Relaxed surfaces of Sc2Rh5ZnB2 (P4/mbm)

Miller indices refer to the conventional cell with roughly a = 9.2 Å, c = 3.0 Å. A slab's termination, or an adsorbate's site, needn't be the most stable one. Unless it was free, the lattice is the bulk crystal's, which may come from another functional.

A (320) slab (16 B, 40 Rh, 16 Sc and 8 Zn atoms), relaxed in r2SCAN with the first 36 atoms held:
80
Lattice="3.0376 0 0 0 33.4504 0 0 0 27.4492" pbc="T T F"
Sc 0 9.976 11.445
Rh 1.519 16.7 11.367
Rh 1.519 3.287 11.529
Rh 1.519 22.407 11.566
B 0 20.909 11.945
Sc 0 0.835 11.964
B 0 12.53 11.956
Rh 1.519 14.152 12.28
Zn 0 30.877 12.28
B 0 7.395 12.615
B 0 15.774 12.604
Sc 0 27.469 12.596
Rh 1.519 5.897 12.994
Rh 1.519 25.017 13.031
Sc 0 18.328 13.115
Rh 1.519 11.604 13.193
Rh 1.519 8.632 13.541
Zn 0 3.86 13.566
Rh 1.519 20.585 13.566
Rh 1.519 32.538 13.592
Rh 1.519 29.565 13.94
Sc 0 22.842 14.018
Rh 1.519 1.822 14.139
Rh 1.519 16.153 14.102
B 0 0.324 14.518
Sc 0 13.701 14.537
B 0 25.396 14.529
Zn 0 10.292 14.853
Rh 1.519 27.018 14.853
Sc 0 6.884 15.169
B 0 20.261 15.188
B 0 28.639 15.177
Rh 1.519 4.432 15.604
Rh 1.519 18.762 15.567
Sc 0 31.194 15.688
Rh 1.519 24.47 15.766
Sc 0 1.853 7.615
Rh 1.519 32.797 7.905
Rh 1.519 6.718 8.601
Rh 1.519 3.91 8.769
Sc 0 30.693 8.966
B 0 8.091 9.218
Rh 1.519 9.6 9.18
B 0 33.191 9.339
Rh 1.519 1.345 9.707
B 0 3.016 9.982
Sc 0 14.573 10.187
B 0 27.969 10.168
Rh 1.519 12.149 10.452
Rh 1.519 26.576 10.524
Sc 0 5.516 10.581
Rh 1.519 32.222 10.611
Rh 1.519 29.278 10.703
Zn 0 24.429 10.947
Rh 1.519 7.73 11.025
Rh 1.519 19.533 11.191
Rh 1.519 21.567 16.016
Rh 1.519 11.962 16.13
Rh 1.519 33.442 16.125
Zn 0 16.758 16.17
Rh 1.519 8.982 16.479
Sc 0 2.23 16.561
Rh 1.519 14.665 16.573
Rh 1.519 28.918 16.731
Sc 0 26.589 16.962
B 0 4.824 17.077
B 0 13.217 17.189
Zn 0 23.139 17.325
Rh 1.519 6.452 17.41
B 0 8.114 17.78
B 0 33.097 17.903
Sc 0 10.69 18.1
Rh 1.519 31.609 18.051
Rh 1.519 3.954 18.394
Rh 1.519 0.969 18.602
Zn 0 29.647 18.628
Rh 1.519 12.797 18.661
Rh 1.519 8.412 19.228
Sc 0 6.04 19.526
Zn 0 2.58 19.884

A (100) slab (8 B, 20 Rh, 8 Sc and 4 Zn atoms), relaxed in r2SCAN with the first 20 atoms held:
40
Lattice="3.0376 0 0 0 9.2775 0 0 0 32.9969" pbc="T T F"
Sc 0 3.011 12.089
Rh 1.519 0.654 12.474
Rh 1.519 5.293 13.088
Sc 0 7.65 13.473
B 0 1.169 13.931
Rh 1.519 2.626 14.446
Rh 1.519 0 15.1
Zn 0 4.639 15.1
Rh 1.519 6.651 15.754
B 0 8.108 16.269
Sc 0 1.627 16.727
Rh 1.519 3.985 17.113
Rh 1.519 8.624 17.726
Sc 0 6.266 18.111
B 0 3.469 18.569
Rh 1.519 2.013 19.085
Zn 0 0 19.739
Rh 1.519 4.639 19.739
Rh 1.519 7.265 20.393
B 0 5.808 20.908
Sc 0 1.337 7.765
Rh 1.519 3.799 7.831
Rh 1.519 8.589 8.507
Sc 0 6.352 8.844
B 0 3.485 9.242
Rh 1.519 2.011 9.913
Rh 1.519 4.664 10.421
Zn 0 9.245 10.47
Rh 1.519 7.257 11.134
B 0 5.795 11.631
Sc 0 3.006 21.35
Rh 1.519 0.661 21.781
Rh 1.519 5.306 22.366
Sc 0 7.753 22.659
B 0 1.218 23.286
Rh 1.519 2.68 23.62
Zn 0 4.589 24.432
Rh 1.519 0.042 24.47
Rh 1.519 6.656 24.871
B 0 7.962 25.13

A (410) slab (20 B, 50 Rh, 20 Sc and 10 Zn atoms), relaxed in r2SCAN with the first 44 atoms held:
100
Lattice="3.0376 0 0 0 38.252 0 0 0 28.5827" pbc="T T F"
Rh 1.519 12.373 11.95
B 0 8.168 12.132
Zn 0 2.25 12.406
Rh 1.519 21.376 12.406
B 0 34.584 12.681
Rh 1.519 30.379 12.863
B 0 13.226 13.239
Sc 0 5.566 13.255
Rh 1.519 14.765 13.385
Rh 1.519 25.73 13.392
Rh 1.519 0.456 13.529
Sc 0 10.402 13.472
Zn 0 16.876 13.532
Rh 1.519 33.296 13.534
Rh 1.519 36.002 13.532
Sc 0 23.35 13.591
Rh 1.519 8.022 13.671
Rh 1.519 18.987 13.678
B 0 20.525 13.825
Sc 0 28.186 13.808
Rh 1.519 3.373 14.2
B 0 37.42 14.382
Rh 1.519 12.376 14.657
Zn 0 31.502 14.657
B 0 25.583 14.931
Rh 1.519 21.379 15.113
B 0 4.226 15.489
Sc 0 34.818 15.505
Rh 1.519 5.764 15.635
Rh 1.519 16.73 15.643
Sc 0 1.402 15.723
Zn 0 7.875 15.782
Sc 0 14.349 15.841
Rh 1.519 24.295 15.784
Rh 1.519 27.001 15.782
Rh 1.519 29.708 15.779
Rh 1.519 9.986 15.928
Rh 1.519 37.273 15.921
B 0 11.525 16.075
Sc 0 19.185 16.058
Rh 1.519 32.624 16.45
B 0 28.419 16.632
Rh 1.519 3.375 16.907
Zn 0 22.501 16.907
Rh 1.519 30.221 7.574
B 0 31.248 8.631
Rh 1.519 5.478 8.93
Sc 0 23.895 8.981
Sc 0 28.312 9.013
Rh 1.519 32.734 8.995
Zn 0 34.864 8.995
Sc 0 3.127 9.231
Rh 1.519 26.016 9.211
Rh 1.519 37.009 9.344
Sc 0 7.858 9.424
B 0 0.174 9.486
Rh 1.519 21.535 9.684
Zn 0 11.257 10.243
Rh 1.519 30.322 10.166
Rh 1.519 1.24 10.416
B 0 5.352 10.415
B 0 22.207 10.962
Rh 1.519 34.709 11.139
Rh 1.519 9.442 11.205
Sc 0 14.839 11.158
Rh 1.519 23.798 11.239
Rh 1.519 4.046 11.296
Rh 1.519 6.761 11.289
Sc 0 19.302 11.265
Zn 0 25.909 11.275
Sc 0 32.306 11.34
Rh 1.519 17.01 11.452
Rh 1.519 27.983 11.483
B 0 29.541 11.557
Sc 0 37.173 11.64
B 0 16.557 17.236
Rh 1.519 12.358 17.368
Sc 0 25.89 17.632
Rh 1.519 35.025 17.762
Rh 1.519 7.725 17.909
Rh 1.519 15.214 17.935
Rh 1.519 20.642 17.928
Sc 0 30.746 17.869
B 0 33.45 17.855
Rh 1.519 0.981 18.091
Sc 0 5.317 18.054
Rh 1.519 17.961 18.134
Rh 1.519 28.209 18.138
Zn 0 37.123 18.057
Sc 0 10.038 18.243
B 0 2.444 18.517
B 0 19.422 18.5
Rh 1.519 32.558 19.106
Zn 0 13.541 19.189
Rh 1.519 3.469 19.526
B 0 7.484 19.512
Rh 1.519 6.182 20.124
Rh 1.519 11.619 20.119
Rh 1.519 8.931 20.395
B 0 10.406 20.692
